Relaxed structures: Fm-3m TiC(100) on P-4m2 Ga2AsP(100) [zincblende (110)]

9 cells of TiC(100) on 4 of Ga2AsP(100), with [01-2] along [021]; the film is strained by +4.6% and −1.2% in the plane and −0.6% along its normal. The learned potential PET-MAD placed the film on the substrate, for up to three pairs of terminations. DFT then relaxed up to 6 Å on each side of the interface, with the rest of the substrate held and the rest of the film rigid, and the same atoms of each slab alone.

The interface (24 As, 54 C, 48 Ga, 24 P and 54 Ti atoms), relaxed in r2SCAN+rVV10:
204
Lattice="7.8245 5.5611 0 -7.8245 5.5611 0 0 0 48" pbc="T T F"
As 0 0.17 6.761
As -3.912 5.731 6.761
As 0 5.731 6.761
As 3.912 5.731 6.761
Ga -5.869 4.547 7.496
Ga -1.956 4.547 7.496
Ga 1.956 4.547 7.496
Ga 5.868 4.547 7.496
Ga 0.007 1.435 8.883
Ga -3.906 6.996 8.883
Ga 0.007 6.996 8.883
Ga 3.919 6.996 8.883
P -1.951 2.784 9.03
P 1.961 2.784 9.03
P -1.951 8.345 9.03
P 1.962 8.345 9.03
As 0.004 0.038 10.922
As -3.908 5.599 10.922
As 0.004 5.599 10.922
As 3.916 5.599 10.922
Ga -1.952 4.15 10.98
Ga 1.96 4.15 10.98
Ga -1.952 9.711 10.98
Ga 1.96 9.711 10.98
Ga 0 1.439 12.907
P -1.956 2.781 12.907
P 1.956 2.781 12.907
Ga -3.912 7 12.907
Ga 0 7 12.907
Ga 3.912 7 12.907
P -1.956 8.342 12.907
P 1.956 8.342 12.907
As 0 0 14.863
Ga -1.956 4.122 14.863
Ga 1.956 4.122 14.863
As -3.912 5.561 14.863
As 0 5.561 14.863
As 3.912 5.561 14.863
Ga -1.956 9.683 14.863
Ga 1.956 9.683 14.863
Ga 0 1.439 16.82
P -1.956 2.781 16.82
P 1.956 2.781 16.82
Ga -3.912 7 16.82
Ga 0 7 16.82
Ga 3.912 7 16.82
P -1.956 8.342 16.82
P 1.956 8.342 16.82
As 0 0 18.776
Ga -1.956 4.122 18.776
Ga 1.956 4.122 18.776
As -3.912 5.561 18.776
As 0 5.561 18.776
As 3.912 5.561 18.776
Ga -1.956 9.683 18.776
Ga 1.956 9.683 18.776
Ga 0 1.439 20.732
P -1.956 2.781 20.732
P 1.956 2.781 20.732
Ga -3.912 7 20.732
Ga 0 7 20.732
Ga 3.912 7 20.732
P -1.956 8.342 20.732
P 1.956 8.342 20.732
As 0 0 22.688
Ga -1.956 4.122 22.688
Ga 1.956 4.122 22.688
As -3.912 5.561 22.688
As 0 5.561 22.688
As 3.912 5.561 22.688
Ga -1.956 9.683 22.688
Ga 1.956 9.683 22.688
Ga 0.028 1.466 24.636
P 2.016 2.732 24.602
P -1.979 2.754 24.634
Ga -0.007 7.014 24.635
Ga 3.884 7.025 24.617
P -1.959 8.334 24.584
Ga -3.888 6.918 24.708
P 1.936 8.366 24.699
As -0.019 5.349 26.408
Ga -1.827 9.777 26.434
Ga 2.037 4.133 26.469
As 3.968 5.558 26.538
As 0.076 0.118 26.649
Ga -2.06 4.077 26.59
Ga 1.91 9.64 26.745
As -3.965 5.562 26.773
P -1.664 8.273 28.11
Ga -0.23 6.472 28.458
Ga -3.695 7.344 28.501
Ga 0.138 1.606 28.571
P -2.074 2.784 28.638
P 2.046 3.1 28.591
Ga 3.854 6.805 28.574
P 1.698 8.046 28.619
C 2.041 3.902 30.236
C -2.298 3.334 30.37
C -0.56 5.795 30.355
C 1.196 8.291 30.37
C 0.293 1.379 30.543
C -4.911 5.153 30.542
C 3.802 6.345 30.507
C -3.215 7.583 30.533
Ti -0.154 3.641 30.616
Ti 4.254 4.22 30.649
C 6.365 4.561 30.586
Ti -2.778 5.48 30.648
Ti 1.638 6.072 30.613
Ti -1.089 8.016 30.622
Ti 3.342 8.623 30.645
Ti 5.986 6.601 30.672
Ti -5.329 7.206 30.684
Ti 0.727 10.414 30.661
C -0.129 3.612 32.614
C -2.725 5.45 32.648
C 1.607 6.069 32.615
Ti 0.302 1.443 32.723
Ti -2.299 3.285 32.718
Ti 2.049 3.893 32.732
C 4.194 4.212 32.651
Ti -4.917 5.131 32.746
Ti -0.566 5.791 32.696
Ti 3.782 6.387 32.71
C 5.948 6.7 32.68
C -5.353 7.308 32.692
Ti -3.189 7.611 32.734
C -1 7.931 32.663
Ti 1.169 8.236 32.715
C 3.348 8.546 32.655
Ti -1.43 10.074 32.743
C 0.741 10.388 32.671
C 0.299 1.435 34.814
C -2.3 3.293 34.793
Ti -0.135 3.609 34.837
C 2.034 3.91 34.789
Ti 4.217 4.222 34.842
C -4.912 5.142 34.821
Ti -2.737 5.452 34.84
C -0.562 5.763 34.794
Ti 1.604 6.072 34.837
C 3.775 6.377 34.806
Ti 5.956 6.686 34.839
Ti -5.35 7.301 34.843
C -3.174 7.61 34.816
Ti -1.002 7.918 34.838
C 1.177 8.227 34.795
Ti 3.342 8.538 34.837
C -1.442 10.088 34.824
Ti 0.736 10.398 34.843
Ti 0.302 1.436 36.963
Ti -2.307 3.29 36.963
C -0.132 3.597 36.97
Ti 2.041 3.908 36.963
C 4.214 4.215 36.97
Ti -4.915 5.144 36.963
C -2.74 5.451 36.97
Ti -0.568 5.762 36.963
C 1.606 6.069 36.97
Ti 3.779 6.38 36.963
C 5.953 6.687 36.97
C -5.349 7.305 36.97
Ti -3.176 7.615 36.963
C -1.002 7.923 36.97
Ti 1.171 8.233 36.963
C 3.345 8.54 36.97
Ti -1.437 10.087 36.963
C 0.737 10.394 36.97
C 0.3 1.435 39.108
C -2.308 3.289 39.108
Ti -0.132 3.599 39.093
C 2.039 3.906 39.108
Ti 4.215 4.217 39.093
C -4.916 5.142 39.108
Ti -2.74 5.453 39.093
C -0.569 5.76 39.108
Ti 1.606 6.071 39.093
C 3.778 6.378 39.108
Ti 5.953 6.688 39.093
Ti -5.349 7.306 39.093
C -3.177 7.614 39.108
Ti -1.002 7.924 39.093
C 1.17 8.232 39.108
Ti 3.345 8.542 39.093
C -1.438 10.085 39.108
Ti 0.737 10.396 39.093
Ti 0.303 1.435 41.164
Ti -2.305 3.289 41.164
Ti 2.042 3.907 41.164
Ti -4.914 5.143 41.164
Ti -0.567 5.76 41.164
Ti 3.78 6.378 41.164
Ti -3.175 7.614 41.164
Ti 1.172 8.232 41.164
Ti -1.436 10.086 41.164
C -0.132 3.599 41.259
C 4.215 4.217 41.259
C -2.74 5.453 41.259
C 1.606 6.071 41.259
C 5.953 6.689 41.259
C -5.349 7.307 41.259
C -1.002 7.925 41.259
C 3.345 8.543 41.259
C 0.737 10.396 41.259

The strained slab of Fm-3m TiC(100) alone (54 C and 54 Ti atoms), relaxed in r2SCAN+rVV10:
108
Lattice="7.8245 5.5611 0 -7.8245 5.5611 0 0 0 24" pbc="T T F"
C 0.311 1.426 6.622
C -2.297 3.28 6.622
C 2.05 3.898 6.622
C -4.905 5.134 6.622
C -0.558 5.752 6.622
C 3.788 6.37 6.622
C -3.167 7.605 6.622
C 1.181 8.223 6.622
C -1.427 10.077 6.622
Ti -0.123 3.588 6.716
Ti 4.224 4.206 6.716
Ti -2.731 5.441 6.716
Ti 1.616 6.059 6.716
Ti 5.963 6.677 6.716
Ti -5.339 7.295 6.716
Ti -0.992 7.913 6.716
Ti 3.355 8.531 6.716
Ti 0.746 10.385 6.716
Ti 0.311 1.425 8.797
Ti -2.297 3.279 8.797
C -0.123 3.588 8.772
Ti 2.05 3.897 8.797
C 4.224 4.206 8.772
Ti -4.905 5.133 8.797
C -2.731 5.442 8.772
Ti -0.558 5.751 8.797
C 1.615 6.06 8.772
Ti 3.789 6.369 8.797
C 5.962 6.677 8.772
C -5.34 7.295 8.772
Ti -3.166 7.604 8.797
C -0.993 7.913 8.772
Ti 1.181 8.222 8.797
C 3.354 8.531 8.772
Ti -1.427 10.076 8.797
C 0.746 10.385 8.772
C 0.311 1.425 10.918
C -2.297 3.279 10.918
Ti -0.123 3.588 10.931
C 2.05 3.897 10.918
Ti 4.224 4.206 10.931
C -4.905 5.133 10.918
Ti -2.731 5.442 10.931
C -0.558 5.751 10.918
Ti 1.616 6.059 10.931
C 3.789 6.368 10.918
Ti 5.963 6.677 10.931
Ti -5.339 7.295 10.931
C -3.166 7.604 10.918
Ti -0.992 7.913 10.931
C 1.181 8.222 10.918
Ti 3.355 8.531 10.931
C -1.427 10.076 10.918
Ti 0.746 10.385 10.931
Ti 0.311 1.426 13.071
Ti -2.297 3.28 13.071
C -0.123 3.587 13.078
Ti 2.05 3.897 13.071
C 4.224 4.205 13.078
Ti -4.905 5.133 13.071
C -2.731 5.44 13.078
Ti -0.558 5.751 13.071
C 1.616 6.058 13.078
Ti 3.789 6.369 13.071
C 5.963 6.676 13.078
C -5.339 7.294 13.078
Ti -3.166 7.605 13.071
C -0.992 7.912 13.078
Ti 1.181 8.223 13.071
C 3.355 8.53 13.078
Ti -1.427 10.076 13.071
C 0.747 10.384 13.078
C 0.31 1.424 15.216
C -2.298 3.278 15.216
Ti -0.123 3.588 15.202
C 2.049 3.896 15.216
Ti 4.224 4.206 15.202
C -4.906 5.132 15.216
Ti -2.731 5.442 15.202
C -0.559 5.75 15.216
Ti 1.616 6.06 15.202
C 3.788 6.368 15.216
Ti 5.963 6.678 15.202
Ti -5.339 7.296 15.202
C -3.167 7.603 15.216
Ti -0.992 7.914 15.202
C 1.18 8.221 15.216
Ti 3.355 8.532 15.202
C -1.429 10.075 15.216
Ti 0.747 10.385 15.202
Ti 0.312 1.425 17.273
Ti -2.296 3.278 17.273
Ti 2.051 3.896 17.273
Ti -4.904 5.132 17.273
Ti -0.557 5.75 17.273
Ti 3.79 6.368 17.273
Ti -3.165 7.604 17.273
Ti 1.182 8.222 17.273
Ti -1.426 10.075 17.273
C -0.123 3.589 17.368
C 4.224 4.207 17.368
C -2.731 5.443 17.368
C 1.616 6.061 17.368
C 5.963 6.678 17.368
C -5.339 7.296 17.368
C -0.992 7.914 17.368
C 3.355 8.532 17.368
C 0.747 10.386 17.368

The interface (24 As, 54 C, 48 Ga, 24 P and 54 Ti atoms), relaxed in r2SCAN+rVV10:
204
Lattice="7.8245 5.5611 0 -7.8245 5.5611 0 0 0 48" pbc="T T F"
P -1.956 2.947 6.787
P 1.956 2.947 6.787
P -1.956 8.508 6.787
P 1.956 8.508 6.787
Ga -0.001 1.808 7.328
Ga -3.914 7.369 7.328
Ga -0.001 7.369 7.328
Ga 3.911 7.369 7.328
Ga -1.951 4.116 8.855
Ga 1.961 4.116 8.855
As -3.908 5.553 8.899
As 0.005 5.553 8.899
As 3.917 5.553 8.899
Ga -1.951 9.678 8.855
Ga 1.961 9.678 8.855
As 0.005 11.114 8.899
Ga 0.002 1.444 10.869
P -1.955 2.796 10.856
P 1.958 2.796 10.856
Ga -3.91 7.005 10.869
Ga 0.002 7.005 10.869
Ga 3.914 7.005 10.869
P -1.955 8.357 10.856
P 1.958 8.357 10.856
As 0 0 12.816
Ga -1.956 4.122 12.816
Ga 1.956 4.122 12.816
As -3.912 5.561 12.816
As 0 5.561 12.816
As 3.912 5.561 12.816
Ga -1.956 9.683 12.816
Ga 1.956 9.683 12.816
Ga 0 1.439 14.772
P -1.956 2.781 14.772
P 1.956 2.781 14.772
Ga -3.912 7 14.772
Ga 0 7 14.772
Ga 3.912 7 14.772
P -1.956 8.342 14.772
P 1.956 8.342 14.772
As 0 0 16.729
Ga -1.956 4.122 16.729
Ga 1.956 4.122 16.729
As -3.912 5.561 16.729
As 0 5.561 16.729
As 3.912 5.561 16.729
Ga -1.956 9.683 16.729
Ga 1.956 9.683 16.729
Ga 0 1.439 18.685
P -1.956 2.781 18.685
P 1.956 2.781 18.685
Ga -3.912 7 18.685
Ga 0 7 18.685
Ga 3.912 7 18.685
P -1.956 8.342 18.685
P 1.956 8.342 18.685
As 0 0 20.641
Ga -1.956 4.122 20.641
Ga 1.956 4.122 20.641
As -3.912 5.561 20.641
As 0 5.561 20.641
As 3.912 5.561 20.641
Ga -1.956 9.683 20.641
Ga 1.956 9.683 20.641
Ga 0 1.439 22.597
P -1.956 2.781 22.597
P 1.956 2.781 22.597
Ga -3.912 7 22.597
Ga 0 7 22.597
Ga 3.912 7 22.597
P -1.956 8.342 22.597
P 1.956 8.342 22.597
Ga 1.989 4.146 24.538
Ga -1.982 4.154 24.515
As -0.009 5.53 24.544
As 3.951 5.545 24.541
As 7.818 5.56 24.52
Ga 1.94 9.696 24.531
As -3.939 5.579 24.604
Ga -1.948 9.64 24.579
Ga 0.118 1.53 26.39
P -1.893 2.789 26.429
Ga 3.978 7.066 26.409
P 1.917 8.21 26.378
P 2.029 2.879 26.53
Ga -0.078 6.974 26.478
Ga -3.953 6.971 26.63
P -2.009 8.305 26.552
As -7.729 5.622 28.215
Ga 1.675 9.236 28.422
Ga -1.785 9.797 28.404
Ga -1.968 3.885 28.483
Ga 2.114 4.212 28.489
As -4.138 5.24 28.473
As -0.086 5.534 28.507
As 4.007 5.798 28.48
C 4.111 6.533 30.327
C 1.502 8.429 30.288
C -1.971 3.42 30.42
C -4.59 5.361 30.426
C -0.244 5.96 30.439
C 2.341 4.019 30.476
C -2.844 7.781 30.492
C -1.151 10.201 30.516
Ti -1.48 1.268 30.585
C 0.639 1.63 30.576
Ti -4.136 3.14 30.594
Ti 0.22 3.686 30.644
Ti -2.425 5.687 30.619
Ti 1.913 6.262 30.583
Ti -5.033 7.483 30.637
Ti -0.716 8.116 30.613
Ti 4.558 4.293 30.656
Ti -6.81 5.072 30.658
C -1.558 1.281 32.613
C -4.153 3.138 32.587
C 0.184 3.767 32.645
C -2.414 5.616 32.63
C 1.933 6.241 32.593
C -5.016 7.465 32.648
C -0.665 8.084 32.62
Ti 0.626 1.593 32.718
Ti -1.98 3.448 32.68
Ti 2.364 4.075 32.698
C 4.533 4.375 32.661
C -6.762 4.998 32.658
Ti -4.582 5.306 32.7
Ti -0.237 5.919 32.684
Ti 4.112 6.523 32.682
Ti -2.857 7.769 32.718
Ti 1.495 8.414 32.682
Ti -1.124 10.245 32.705
Ti -1.549 1.292 34.812
C 0.621 1.598 34.8
Ti -4.154 3.136 34.811
C -1.986 3.447 34.773
Ti 0.192 3.757 34.814
C 2.36 4.067 34.782
Ti 4.538 4.375 34.815
Ti -6.765 4.988 34.816
C -4.583 5.299 34.774
Ti -2.417 5.608 34.81
C -0.239 5.925 34.77
Ti 1.929 6.239 34.805
C 4.098 6.54 34.763
Ti -5.028 7.47 34.818
C -2.847 7.774 34.793
Ti -0.676 8.082 34.816
C 1.501 8.393 34.769
C -1.113 10.243 34.79
C -1.547 1.285 36.944
Ti 0.626 1.596 36.936
C -4.155 3.139 36.944
Ti -1.982 3.45 36.936
C 0.192 3.757 36.944
Ti 2.364 4.068 36.936
C 4.538 4.375 36.944
C -6.763 4.993 36.944
Ti -4.591 5.303 36.936
C -2.416 5.611 36.944
Ti -0.244 5.921 36.936
C 1.93 6.229 36.944
Ti 4.103 6.539 36.936
C -5.025 7.464 36.944
Ti -2.852 7.775 36.936
C -0.678 8.082 36.944
Ti 1.495 8.393 36.936
Ti -1.113 10.247 36.936
Ti -1.547 1.287 39.067
C 0.625 1.595 39.082
Ti -4.155 3.141 39.067
C -1.984 3.448 39.082
Ti 0.192 3.759 39.067
C 2.363 4.066 39.082
Ti 4.539 4.377 39.067
Ti -6.763 4.994 39.067
C -4.592 5.302 39.082
Ti -2.416 5.612 39.067
C -0.245 5.92 39.082
Ti 1.93 6.23 39.067
C 4.102 6.538 39.082
Ti -5.025 7.466 39.067
C -2.853 7.774 39.082
Ti -0.678 8.084 39.067
C 1.494 8.392 39.082
C -1.114 10.245 39.082
Ti 0.627 1.595 41.138
Ti -1.982 3.449 41.138
Ti 2.365 4.066 41.138
Ti -4.59 5.302 41.138
Ti -0.243 5.92 41.138
Ti 4.104 6.538 41.138
Ti -2.851 7.774 41.138
Ti 1.496 8.392 41.138
Ti -1.112 10.245 41.138
C -1.547 1.287 41.233
C -4.155 3.141 41.233
C 0.192 3.759 41.233
C 4.539 4.377 41.233
C -6.763 4.995 41.233
C -2.416 5.613 41.233
C 1.93 6.231 41.233
C -5.025 7.466 41.233
C -0.678 8.084 41.233
